Relaxed point defects in KSi2P3 (C2/c)

Each is one defect in a periodic cell, named by the atoms that it adds and removes. Nearby atoms may have rearranged, and its site needn't be the most stable one. Unless it was free, the lattice is the bulk crystal's, which may come from another functional.

Zn in place of one Si atom (K16P48Si31Zn, charge -1, atomic moments summing to 0.5 μB), relaxed in r2SCAN:
96
Lattice="0 -10.1688 0 -10.1701 0 0.0014 2.5419 0 -20.9968" pbc="T T T"
P -1.913 -8.267 -19.665
P -4.456 -5.724 -19.661
P -6.997 -3.184 -19.661
P 0.628 -0.64 -19.659
K -6.991 -8.265 -19.586
K 0.636 -5.735 -19.575
K -1.903 -3.195 -19.566
K -4.445 -0.644 -19.587
Si -3.184 -6.996 -18.352
Si 1.902 -1.912 -18.351
Si -0.642 -9.535 -18.348
Si -5.725 -4.453 -18.347
P -4.516 -8.327 -17.121
P 0.691 -8.202 -17.111
P -7.055 -5.783 -17.106
P -1.85 -5.661 -17.125
P 0.571 -3.243 -17.121
P -4.393 -3.117 -17.111
P -1.971 -0.698 -17.107
P -6.934 -0.574 -17.125
Si 1.896 -9.553 -15.742
Si -3.173 -9.514 -15.737
Si -5.702 -6.984 -15.737
Si -0.659 -7 -15.739
Si -3.189 -4.469 -15.741
Si -8.256 -4.43 -15.735
Si -5.745 -1.915 -15.739
Si -0.616 -1.899 -15.738
P -7.069 -8.188 -14.386
P 0.706 -5.795 -14.384
P -1.983 -3.104 -14.388
P -4.382 -0.707 -14.384
P -1.831 -8.34 -14.346
P -4.529 -5.64 -14.346
P -6.916 -3.255 -14.345
P 0.558 -0.556 -14.348
Si -5.725 -9.528 -13.162
Si -0.637 -4.445 -13.166
Si -3.179 -6.989 -13.147
Si -8.261 -1.902 -13.146
P -4.457 -8.262 -11.851
K 0.643 -8.254 -11.863
K -6.993 -5.719 -11.868
P -1.902 -5.712 -11.853
K -4.443 -3.156 -11.883
P 0.629 -3.178 -11.856
K -1.911 -0.63 -11.89
P -6.988 -0.626 -11.848
P -0.712 -9.477 -9.155
P -5.807 -4.311 -9.169
P -3.156 -1.887 -9.154
P -8.244 -6.985 -9.137
K -3.184 -6.956 -9.05
K -5.72 -9.509 -8.994
K -0.584 -4.467 -9.036
K -8.304 -1.874 -9.036
Si -4.443 -3.148 -7.861
Si 0.655 -8.288 -7.838
Si -6.944 -5.704 -7.837
Si -1.902 -0.628 -7.826
P -8.191 -9.667 -6.713
P -5.555 -7.023 -6.72
P -3.065 -4.493 -6.676
P -3.246 -9.483 -6.583
P -0.687 -6.911 -6.644
P -8.328 -4.391 -6.6
P -0.571 -1.984 -6.586
P -5.766 -1.812 -6.628
Si -4.432 -5.696 -5.352
Si -1.856 -8.27 -5.275
Zn -6.992 -8.214 -5.289
Si -6.95 -3.182 -5.278
Si -9.509 -0.588 -5.302
Si -9.515 -5.76 -5.213
Si -1.937 -3.174 -5.243
Si -4.418 -0.682 -5.202
P -3.244 -7.053 -3.951
P -0.679 -9.599 -3.879
P -5.647 -9.535 -3.898
P -5.76 -4.538 -3.917
P -0.603 -4.401 -3.897
P -8.286 -1.938 -3.925
P -8.215 -6.865 -3.811
P -3.094 -1.874 -3.827
Si -9.527 -8.228 -2.656
Si -1.926 -5.753 -2.625
Si -4.462 -3.219 -2.64
Si -6.946 -0.648 -2.591
K -3.198 -9.578 -1.464
K -5.76 -7.02 -1.525
K -8.303 -4.487 -1.474
K -0.601 -1.888 -1.472
P -8.278 -9.546 -1.329
P -0.719 -7.067 -1.311
P -3.209 -4.498 -1.322
P -5.772 -2.024 -1.293

Co in place of one Si atom (CoK16P48Si31, charge -1, atomic moments summing to 1.7 μB), relaxed in r2SCAN:
96
Lattice="0 -10.1688 0 -10.1701 0 0.0014 2.5419 0 -20.9968" pbc="T T T"
P -1.947 -8.278 -19.684
P -4.475 -5.736 -19.656
P -6.994 -3.202 -19.679
P 0.639 -0.629 -19.637
K 0.615 -5.765 -19.504
K -1.907 -3.167 -19.525
K -4.478 -0.66 -19.496
K -7.049 -8.316 -19.434
Si -0.635 -9.489 -18.339
Si -3.194 -7.005 -18.348
Si -5.735 -4.457 -18.339
Si 1.94 -1.908 -18.341
P 0.584 -3.269 -17.15
P -4.525 -8.332 -17.107
P -7.057 -5.798 -17.096
P -1.859 -5.651 -17.141
P -4.397 -3.124 -17.106
P -1.965 -0.69 -17.115
P 0.672 -8.249 -17.019
P -6.999 -0.604 -17.007
Si -0.668 -6.991 -15.774
Si -3.188 -4.472 -15.77
Si -0.584 -1.896 -15.774
Co -8.246 -9.515 -15.708
Si -3.172 -9.52 -15.732
Si -5.718 -6.998 -15.698
Si -8.257 -4.437 -15.737
Si -5.745 -1.927 -15.733
P -1.832 -8.323 -14.358
P 0.689 -5.791 -14.398
P -4.504 -5.637 -14.356
P -1.978 -3.097 -14.429
P -4.388 -0.7 -14.377
P 0.617 -0.552 -14.422
P -7.072 -8.152 -14.343
P -6.907 -3.285 -14.336
Si -5.72 -9.478 -13.165
Si -0.632 -4.424 -13.188
Si -8.256 -1.896 -13.178
Si -3.171 -6.991 -13.142
K 0.668 -8.288 -12.01
K -6.97 -5.752 -11.973
K -4.443 -3.163 -11.957
K -1.895 -0.631 -11.988
P -1.89 -5.693 -11.863
P 0.611 -3.147 -11.857
P -6.973 -0.63 -11.864
P -4.386 -8.29 -11.815
P -0.638 -9.535 -9.152
K -5.714 -9.528 -9.123
P -8.262 -6.987 -9.15
K -3.165 -6.983 -9.119
P -5.726 -4.449 -9.148
K -0.624 -4.441 -9.119
K -8.256 -1.899 -9.131
P -3.172 -1.903 -9.147
Si 0.637 -8.264 -7.853
Si -4.448 -3.177 -7.851
Si -6.993 -5.721 -7.841
Si -1.904 -0.633 -7.841
P -8.186 -9.609 -6.645
P -3.247 -9.462 -6.614
P -5.651 -7.063 -6.614
P -0.707 -6.917 -6.644
P -3.102 -4.525 -6.645
P -8.333 -4.378 -6.614
P -0.565 -1.978 -6.614
P -5.794 -1.831 -6.644
Si -7.008 -8.271 -5.254
Si -1.887 -8.256 -5.255
Si -4.44 -5.707 -5.256
Si 0.63 -5.735 -5.255
Si -6.974 -3.171 -5.255
Si -1.923 -3.187 -5.255
Si -4.455 -0.651 -5.254
Si -9.524 -0.621 -5.255
P -0.696 -9.599 -3.875
P -5.66 -9.473 -3.882
P -3.237 -7.056 -3.883
P -8.201 -6.93 -3.874
P -5.782 -4.514 -3.877
P -0.574 -4.388 -3.882
P -8.323 -1.97 -3.882
P -3.114 -1.845 -3.874
Si -9.533 -8.266 -2.645
Si -1.904 -5.725 -2.647
Si -4.447 -3.181 -2.649
Si -6.994 -0.635 -2.646
K -3.181 -9.535 -1.394
K -5.729 -6.992 -1.402
K -8.269 -4.455 -1.405
K -0.638 -1.907 -1.389
P -8.263 -9.534 -1.331
P -0.633 -6.995 -1.335
P -3.174 -4.451 -1.338
P -5.72 -1.909 -1.341

Co in place of one Si atom (CoK16P48Si31, charge +1, atomic moments summing to 1.4 μB), relaxed in r2SCAN:
96
Lattice="0 -10.1688 0 -10.1701 0 0.0014 2.5419 0 -20.9968" pbc="T T T"
K -6.995 -8.262 -19.552
P -1.909 -8.266 -19.647
P -4.455 -5.718 -19.648
P -6.992 -3.182 -19.646
K -1.907 -3.175 -19.553
P 0.629 -0.636 -19.649
K 0.64 -5.726 -19.547
K -4.445 -0.641 -19.547
Si -0.638 -9.534 -18.33
Si -3.18 -6.991 -18.337
Si -5.722 -4.449 -18.327
Si 1.905 -1.907 -18.338
P -4.514 -8.325 -17.11
P 0.695 -8.201 -17.094
P -7.053 -5.783 -17.089
P -1.846 -5.655 -17.112
P 0.574 -3.243 -17.111
P -4.387 -3.115 -17.094
P -1.968 -0.698 -17.092
P -6.93 -0.572 -17.112
Si 1.9 -9.554 -15.729
Si -3.173 -9.512 -15.728
Si -5.699 -6.985 -15.723
Si -0.659 -6.997 -15.729
Si -3.184 -4.468 -15.727
Si -8.256 -4.429 -15.723
Si -5.742 -1.911 -15.728
Si -0.613 -1.901 -15.727
P -7.068 -8.189 -14.371
P 0.708 -5.797 -14.372
P -1.978 -3.104 -14.371
P -4.377 -0.707 -14.372
P -1.831 -8.34 -14.336
P -4.526 -5.639 -14.333
P -6.911 -3.255 -14.335
P 0.559 -0.559 -14.335
Si -5.722 -9.531 -13.155
Si -0.633 -4.451 -13.155
Si -3.178 -6.989 -13.14
Si -8.26 -1.908 -13.139
K 0.631 -8.27 -11.953
K -4.44 -3.164 -11.953
K -1.911 -0.641 -11.97
K -6.997 -5.725 -11.919
P -4.464 -8.254 -11.838
P -1.9 -5.717 -11.832
P 0.647 -3.195 -11.838
P -6.986 -0.631 -11.831
P -0.658 -9.553 -9.171
P -3.157 -1.889 -9.168
K -5.667 -9.561 -9.091
K -3.154 -7.038 -9.095
K -0.658 -4.401 -9.091
K -8.313 -1.879 -9.095
P -8.257 -6.993 -8.986
P -5.729 -4.448 -8.989
Co -6.992 -5.721 -7.862
Si 0.564 -8.336 -7.804
Si -4.378 -3.108 -7.803
Si -1.906 -0.637 -7.839
P -8.181 -9.632 -6.664
P -5.704 -7.011 -6.687
P -0.731 -6.909 -6.665
P -3.082 -4.532 -6.665
P -8.28 -4.432 -6.686
P -5.802 -1.811 -6.664
P -3.255 -9.457 -6.633
P -0.558 -1.986 -6.634
Si -1.901 -8.256 -5.273
Si -7.026 -8.249 -5.295
Si -9.518 -5.755 -5.295
Si -4.464 -5.687 -5.297
Si -6.956 -3.193 -5.295
Si -1.912 -3.186 -5.273
Si -9.527 -0.632 -5.271
Si -4.456 -0.641 -5.271
P -0.701 -9.601 -3.904
P -5.664 -9.451 -3.926
P -3.261 -7.048 -3.928
P -8.203 -6.933 -3.892
P -5.778 -4.509 -3.893
P -0.551 -4.393 -3.928
P -8.319 -1.991 -3.926
P -3.11 -1.842 -3.903
Si -9.543 -8.272 -2.67
Si -1.906 -5.721 -2.694
Si -4.439 -3.17 -2.67
Si -6.991 -0.637 -2.691
P -8.275 -9.558 -1.374
K -3.181 -9.529 -1.417
K -5.718 -6.996 -1.41
P -0.658 -7.002 -1.375
K -8.268 -4.445 -1.414
P -3.153 -4.439 -1.374
P -5.708 -1.885 -1.374
K -0.634 -1.91 -1.413

Co in place of one Si atom (CoK16P48Si31, charge +3, atomic moments summing to 1.2 μB), relaxed in r2SCAN:
96
Lattice="0 -10.1688 0 -10.1701 0 0.0014 2.5419 0 -20.9968" pbc="T T T"
P -1.916 -8.261 -19.675
P -4.449 -5.725 -19.675
P -6.998 -3.177 -19.674
P 0.636 -0.643 -19.676
K -6.99 -8.266 -19.577
K 0.636 -5.722 -19.573
K -1.904 -3.18 -19.578
K -4.45 -0.638 -19.573
Si -0.639 -9.537 -18.385
Si -3.181 -6.991 -18.353
Si -5.721 -4.45 -18.383
Si 1.905 -1.908 -18.355
P -4.517 -8.328 -17.119
P 0.679 -8.217 -17.075
P -7.04 -5.768 -17.071
P -1.842 -5.653 -17.121
P 0.569 -3.246 -17.12
P -4.402 -3.128 -17.074
P -1.957 -0.686 -17.072
P -6.927 -0.569 -17.122
Si -8.258 -9.564 -15.716
Si -3.187 -9.504 -15.715
Si -5.691 -6.998 -15.713
Si -0.668 -6.986 -15.717
Si -3.171 -4.477 -15.717
Si 1.9 -4.42 -15.715
Si -5.752 -1.898 -15.716
Si -0.605 -1.915 -15.716
P -7.069 -8.188 -14.367
P 0.71 -5.799 -14.368
P -1.98 -3.104 -14.367
P -4.377 -0.709 -14.366
P -1.829 -8.343 -14.329
P -4.529 -5.637 -14.329
P -6.911 -3.258 -14.33
P 0.558 -0.558 -14.33
Si -5.723 -9.531 -13.151
Si -0.633 -4.452 -13.153
Si -3.179 -6.989 -13.139
Si -8.26 -1.908 -13.137
K -4.441 -3.166 -11.95
K -1.911 -0.641 -11.953
K 0.633 -8.266 -11.949
K -6.996 -5.725 -11.924
P -4.468 -8.249 -11.839
P -1.902 -5.717 -11.834
P 0.649 -3.198 -11.84
P -6.988 -0.631 -11.831
P -0.644 -9.54 -9.177
P -3.172 -1.899 -9.176
K -5.653 -9.572 -9.098
K -3.136 -7.056 -9.105
K -0.675 -4.383 -9.1
K -8.328 -1.867 -9.103
P -8.224 -6.952 -8.972
P -5.759 -4.485 -8.974
Si 0.574 -8.324 -7.779
Co -6.991 -5.719 -7.781
Si -4.387 -3.115 -7.777
Si -1.906 -0.637 -7.837
P -8.169 -9.631 -6.664
P -5.689 -7.022 -6.671
P -0.731 -6.898 -6.664
P -3.081 -4.543 -6.664
P -8.291 -4.419 -6.668
P -5.814 -1.811 -6.662
P -3.255 -9.455 -6.639
P -0.555 -1.986 -6.64
Si -7.031 -8.26 -5.278
Si -1.904 -8.252 -5.276
Si 0.638 -5.759 -5.277
Si -4.45 -5.682 -5.278
Si -6.951 -3.18 -5.275
Si -1.906 -3.188 -5.277
Si -9.522 -0.636 -5.275
Si -4.458 -0.637 -5.275
P -0.701 -9.602 -3.92
P -5.654 -9.447 -3.917
P -3.263 -7.058 -3.917
P -8.198 -6.927 -3.889
P -5.783 -4.515 -3.889
P -0.549 -4.383 -3.917
P -8.327 -1.993 -3.915
P -3.108 -1.839 -3.918
Si -9.547 -8.276 -2.663
Si -1.905 -5.722 -2.686
Si -4.434 -3.165 -2.664
Si -6.989 -0.637 -2.685
P -8.274 -9.556 -1.372
K -3.179 -9.53 -1.44
K -5.718 -6.997 -1.435
P -0.655 -7.004 -1.371
K -8.268 -4.443 -1.43
P -3.156 -4.439 -1.372
P -5.705 -1.885 -1.371
K -0.635 -1.907 -1.444

Co in place of one Si atom (CoK16P48Si31, charge -3, atomic moments summing to 2.6 μB), relaxed in r2SCAN:
96
Lattice="0 -10.1688 0 -10.1701 0 0.0014 2.5419 0 -20.9968" pbc="T T T"
P -1.983 -8.312 -19.685
P -4.478 -5.733 -19.657
P -7.04 -3.238 -19.668
P 0.61 -0.643 -19.652
K 0.615 -5.757 -19.492
K -1.9 -3.152 -19.513
K -4.492 -0.661 -19.484
K -7.038 -8.293 -19.443
Si -0.628 -9.481 -18.328
Si -3.192 -7 -18.349
Si -5.734 -4.452 -18.334
Si 1.939 -1.883 -18.33
P -4.522 -8.3 -17.092
P 0.702 -8.175 -17.123
P -7.033 -5.783 -17.068
P -1.868 -5.641 -17.142
P 0.578 -3.227 -17.121
P -4.395 -3.126 -17.095
P -1.956 -0.685 -17.103
P -6.928 -0.55 -17.123
Si -0.644 -6.998 -15.817
Si -5.768 -1.878 -15.781
Si -3.168 -9.509 -15.739
Co 1.899 -9.526 -15.731
Si -5.703 -6.981 -15.662
Si -3.184 -4.47 -15.749
Si -8.259 -4.417 -15.735
Si -0.593 -1.87 -15.709
P -1.819 -8.311 -14.376
P -7.062 -8.157 -14.362
P 0.694 -5.798 -14.414
P -6.92 -3.232 -14.355
P -1.977 -3.114 -14.402
P -4.399 -0.687 -14.394
P -4.497 -5.618 -14.331
P 0.55 -0.546 -14.344
Si -5.73 -9.475 -13.167
Si -0.622 -4.452 -13.172
Si -8.305 -1.889 -13.161
Si -3.157 -6.993 -13.143
K 0.679 -8.289 -12.017
K -6.966 -5.759 -11.976
K -4.461 -3.144 -11.953
K -1.865 -0.665 -11.982
P -6.983 -0.631 -11.856
P -4.36 -8.314 -11.821
P -1.878 -5.719 -11.841
P 0.686 -3.258 -11.829
K -5.713 -9.531 -9.098
P -0.635 -9.54 -9.137
P -8.259 -6.995 -9.134
K -3.167 -6.994 -9.084
P -5.724 -4.458 -9.131
K -0.624 -4.452 -9.077
K -8.259 -1.908 -9.104
P -3.171 -1.908 -9.13
Si 0.639 -8.269 -7.836
Si -6.994 -5.727 -7.822
Si -4.447 -3.183 -7.834
Si -1.903 -0.637 -7.823
P -8.189 -9.613 -6.629
P -3.247 -9.47 -6.596
P -5.652 -7.065 -6.594
P -0.706 -6.924 -6.63
P -3.104 -4.527 -6.628
P -8.331 -4.385 -6.595
P -0.568 -1.98 -6.594
P -5.792 -1.837 -6.631
Si -7.017 -8.268 -5.267
Si -1.882 -8.267 -5.269
Si -4.447 -5.701 -5.268
Si 0.635 -5.749 -5.269
Si -6.967 -3.181 -5.27
Si -1.932 -3.183 -5.266
Si -4.45 -0.664 -5.268
Si 0.637 -0.617 -5.269
P -0.704 -9.608 -3.875
P -5.654 -9.471 -3.902
P -3.245 -7.065 -3.904
P -8.197 -6.93 -3.871
P -5.789 -4.522 -3.875
P -0.568 -4.387 -3.903
P -8.33 -1.98 -3.904
P -3.111 -1.843 -3.871
Si -9.536 -8.27 -2.664
Si -1.906 -5.728 -2.683
Si -4.45 -3.184 -2.667
Si -6.996 -0.639 -2.682
P -8.261 -9.542 -1.352
K -3.186 -9.533 -1.414
K -5.728 -6.999 -1.424
P -0.64 -6.995 -1.354
K -8.274 -4.452 -1.423
P -3.174 -4.459 -1.357
P -5.729 -1.909 -1.358
K -0.637 -1.91 -1.406

Co in place of one Si atom (CoK16P48Si31, atomic moments summing to 2.2 μB), loosely relaxed in r2SCAN:
96
Lattice="0 -10.1688 0 -10.1701 0 0.0014 2.5419 0 -20.9968" pbc="T T T"
P -1.907 -8.249 -19.687
P -4.466 -5.732 -19.665
P -6.957 -3.166 -19.678
P 0.667 -0.605 -19.67
K 0.623 -5.737 -19.573
K -1.907 -3.173 -19.579
K -4.451 -0.649 -19.563
K -7.044 -8.316 -19.513
Si -0.623 -9.502 -18.377
Si -3.196 -7.009 -18.362
Si -5.734 -4.465 -18.351
Si 1.932 -1.903 -18.376
P -4.533 -8.353 -17.125
P -7.082 -5.807 -17.111
P -1.85 -5.663 -17.144
P 0.584 -3.253 -17.149
P -4.396 -3.125 -17.11
P -1.958 -0.679 -17.12
P 0.639 -8.351 -16.893
P -7.08 -0.647 -16.898
Si -3.17 -4.464 -15.771
Si -0.592 -1.895 -15.773
Co -8.231 -9.516 -15.666
Si -3.182 -9.525 -15.731
Si -5.709 -6.994 -15.724
Si -0.692 -6.978 -15.727
Si -8.262 -4.44 -15.736
Si -5.723 -1.955 -15.692
P -7.057 -8.164 -14.367
P 0.692 -5.785 -14.382
P -4.502 -5.633 -14.378
P -1.978 -3.085 -14.423
P -4.372 -0.709 -14.361
P 0.634 -0.56 -14.428
P -1.852 -8.334 -14.341
P -6.906 -3.309 -14.319
Si -5.72 -9.499 -13.161
Si -0.647 -4.424 -13.18
Si -8.243 -1.903 -13.166
Si -3.186 -6.984 -13.139
K 0.674 -8.297 -11.966
K -6.974 -5.751 -11.92
P -1.903 -5.695 -11.863
K -4.434 -3.179 -11.907
P 0.578 -3.117 -11.871
P -6.964 -0.64 -11.857
K -1.913 -0.622 -11.93
P -4.418 -8.273 -11.825
K -5.715 -9.528 -9.082
P -0.64 -9.534 -9.149
P -8.263 -6.984 -9.146
K -3.17 -6.988 -9.083
P -5.73 -4.45 -9.144
K -0.628 -4.443 -9.087
K -8.265 -1.906 -9.095
P -3.173 -1.9 -9.143
Si 0.635 -8.261 -7.849
Si -6.994 -5.72 -7.832
Si -4.451 -3.176 -7.848
Si -1.904 -0.632 -7.833
P -8.185 -9.61 -6.65
P -3.101 -4.525 -6.652
P -3.248 -9.458 -6.609
P -5.647 -7.063 -6.61
P -0.712 -6.912 -6.649
P -8.334 -4.374 -6.609
P -0.562 -1.978 -6.611
P -5.798 -1.826 -6.649
Si -7.013 -8.269 -5.258
Si -1.882 -8.253 -5.256
Si -4.439 -5.699 -5.258
Si 0.63 -5.739 -5.258
Si -6.968 -3.168 -5.257
Si -1.927 -3.185 -5.26
Si -4.457 -0.653 -5.258
Si -9.524 -0.614 -5.257
P -0.695 -9.596 -3.873
P -5.658 -9.468 -3.889
P -3.237 -7.053 -3.888
P -8.198 -6.926 -3.873
P -5.781 -4.512 -3.874
P -0.572 -4.385 -3.891
P -8.322 -1.967 -3.887
P -3.112 -1.841 -3.876
Si -1.903 -5.72 -2.655
Si -4.446 -3.175 -2.653
Si -6.99 -0.633 -2.653
Si -9.531 -8.261 -2.647
K -3.181 -9.529 -1.455
K -5.723 -6.989 -1.451
K -8.264 -4.451 -1.452
K -0.632 -1.911 -1.452
P -8.258 -9.531 -1.335
P -0.632 -6.987 -1.337
P -3.172 -4.447 -1.341
P -5.717 -1.902 -1.34

Co in place of one Si atom (CoK16P48Si31, charge +2, atomic moments summing to 0.9 μB), loosely relaxed in r2SCAN:
96
Lattice="0 -10.1688 0 -10.1701 0 0.0014 2.5419 0 -20.9968" pbc="T T T"
P -4.454 -5.713 -19.653
P -6.988 -3.18 -19.651
P 0.63 -0.63 -19.652
K -6.992 -8.255 -19.557
P -1.904 -8.264 -19.65
K -1.909 -3.172 -19.558
K 0.641 -5.722 -19.549
K -4.443 -0.639 -19.548
Si -0.635 -9.533 -18.331
Si -3.18 -6.986 -18.348
Si -5.718 -4.448 -18.331
Si 1.906 -1.904 -18.349
P -4.51 -8.321 -17.105
P 0.692 -8.203 -17.084
P -7.046 -5.776 -17.081
P -1.845 -5.654 -17.106
P 0.576 -3.239 -17.105
P -4.39 -3.116 -17.086
P -1.962 -0.692 -17.082
P -6.93 -0.569 -17.106
Si -8.265 -9.548 -15.715
Si -3.173 -9.511 -15.717
Si -5.698 -6.985 -15.713
Si -0.655 -6.992 -15.718
Si -3.18 -4.463 -15.716
Si -8.256 -4.429 -15.714
Si -5.738 -1.907 -15.718
Si -0.612 -1.902 -15.716
P -7.066 -8.184 -14.359
P 0.712 -5.795 -14.362
P -1.977 -3.101 -14.36
P -4.374 -0.706 -14.363
P -1.828 -8.337 -14.331
P -4.525 -5.636 -14.331
P -6.909 -3.253 -14.331
P 0.561 -0.555 -14.331
Si -5.72 -9.529 -13.147
Si -3.177 -6.986 -13.137
Si -0.63 -4.447 -13.148
Si -8.258 -1.904 -13.136
K 0.626 -8.265 -11.929
K -6.99 -5.718 -11.9
K -4.431 -3.158 -11.93
K -1.906 -0.635 -11.938
P -4.462 -8.25 -11.834
P -1.899 -5.714 -11.832
P 0.65 -3.189 -11.835
P -6.986 -0.629 -11.827
P -0.651 -9.547 -9.161
P -3.153 -1.876 -9.158
K -5.656 -9.563 -9.078
K -3.141 -7.043 -9.085
K -0.669 -4.383 -9.082
K -8.318 -1.869 -9.082
P -8.261 -6.987 -8.975
P -5.708 -4.437 -8.981
Co -6.983 -5.711 -7.857
Si 0.562 -8.333 -7.788
Si -4.365 -3.091 -7.787
Si -1.899 -0.629 -7.829
P -8.17 -9.623 -6.657
P -5.691 -7.008 -6.68
P -0.727 -6.897 -6.655
P -3.075 -4.528 -6.656
P -8.278 -4.42 -6.676
P -5.801 -1.804 -6.654
P -3.248 -9.448 -6.621
P -0.549 -1.981 -6.624
Si -7.019 -8.24 -5.288
Si -1.895 -8.244 -5.263
Si -9.513 -5.747 -5.286
Si -4.457 -5.681 -5.289
Si -6.949 -3.187 -5.284
Si -1.904 -3.182 -5.264
Si -9.514 -0.627 -5.265
Si -4.454 -0.632 -5.264
P -0.693 -9.594 -3.903
P -5.663 -9.441 -3.917
P -3.254 -7.035 -3.917
P -8.199 -6.927 -3.883
P -5.769 -4.502 -3.883
P -0.546 -4.39 -3.916
P -8.306 -1.983 -3.915
P -3.104 -1.832 -3.9
Si -9.538 -8.267 -2.652
Si -1.897 -5.715 -2.673
Si -4.431 -3.16 -2.652
Si -6.982 -0.63 -2.673
P -8.262 -9.544 -1.352
K -3.178 -9.52 -1.441
K -5.714 -6.987 -1.432
P -0.646 -6.994 -1.355
K -8.262 -4.436 -1.434
P -3.152 -4.435 -1.353
P -5.704 -1.882 -1.354
K -0.629 -1.899 -1.439

Co in place of one Si atom (CoK16P48Si31, charge -2, atomic moments summing to 2.4 μB), relaxed in r2SCAN:
96
Lattice="0 -10.1688 0 -10.1701 0 0.0014 2.5419 0 -20.9968" pbc="T T T"
P -1.987 -8.306 -19.675
P -4.479 -5.732 -19.653
P -7.032 -3.241 -19.664
P 0.613 -0.643 -19.64
K -1.901 -3.152 -19.464
K -7.037 -8.295 -19.397
K 0.616 -5.756 -19.445
K -4.494 -0.664 -19.437
Si -0.629 -9.478 -18.324
Si -3.196 -6.996 -18.338
Si -5.731 -4.453 -18.323
Si 1.944 -1.888 -18.325
P -4.527 -8.305 -17.094
P 0.701 -8.178 -17.118
P -7.039 -5.79 -17.077
P -1.863 -5.639 -17.14
P 0.581 -3.229 -17.119
P -4.39 -3.123 -17.094
P -1.953 -0.682 -17.096
P -6.929 -0.553 -17.118
Si -0.643 -6.998 -15.814
Si -3.189 -4.478 -15.751
Si -5.769 -1.883 -15.781
Si -3.17 -9.505 -15.739
Co 1.9 -9.528 -15.732
Si -5.704 -6.978 -15.67
Si -8.254 -4.422 -15.739
Si -0.591 -1.874 -15.709
P -1.815 -8.315 -14.377
P -7.061 -8.156 -14.37
P 0.696 -5.797 -14.416
P -6.925 -3.233 -14.356
P -1.979 -3.121 -14.41
P -4.4 -0.688 -14.4
P -4.502 -5.623 -14.33
P 0.551 -0.548 -14.347
Si -5.728 -9.472 -13.177
Si -3.156 -6.994 -13.151
Si -0.624 -4.456 -13.178
Si -8.306 -1.889 -13.163
K 0.68 -8.291 -12.07
K -6.97 -5.757 -12.023
K -4.461 -3.144 -12.007
K -1.872 -0.665 -12.036
P -6.981 -0.627 -11.865
P -4.361 -8.312 -11.827
P -1.876 -5.725 -11.845
P 0.682 -3.261 -11.835
K -5.714 -9.532 -9.163
P -0.636 -9.539 -9.16
P -8.261 -6.995 -9.155
P -5.724 -4.456 -9.152
K -8.26 -1.907 -9.174
P -3.171 -1.907 -9.151
K -3.166 -6.992 -9.149
K -0.626 -4.453 -9.142
Si 0.638 -8.27 -7.858
Si -4.447 -3.182 -7.856
Si -6.994 -5.727 -7.847
Si -1.903 -0.636 -7.847
P -8.186 -9.614 -6.646
P -3.248 -9.466 -6.618
P -5.651 -7.066 -6.617
P -0.706 -6.922 -6.647
P -3.103 -4.528 -6.645
P -8.333 -4.382 -6.617
P -0.566 -1.981 -6.616
P -5.793 -1.836 -6.648
Si -7.008 -8.274 -5.255
Si -1.889 -8.26 -5.257
Si -4.441 -5.71 -5.256
Si 0.629 -5.738 -5.256
Si -6.975 -3.174 -5.257
Si -1.924 -3.188 -5.255
Si -4.457 -0.654 -5.256
Si -9.526 -0.624 -5.255
P -0.698 -9.602 -3.875
P -5.66 -9.475 -3.881
P -3.238 -7.059 -3.882
P -8.202 -6.933 -3.873
P -5.783 -4.516 -3.876
P -0.575 -4.391 -3.881
P -8.324 -1.974 -3.882
P -3.116 -1.847 -3.873
Si -9.536 -8.268 -2.643
Si -1.906 -5.727 -2.643
Si -4.449 -3.183 -2.645
Si -6.995 -0.638 -2.643
K -3.185 -9.533 -1.351
K -5.732 -6.993 -1.362
K -8.272 -4.454 -1.365
P -8.264 -9.536 -1.331
P -0.635 -6.997 -1.333
P -3.177 -4.454 -1.335
P -5.722 -1.911 -1.337
K -0.641 -1.907 -1.345
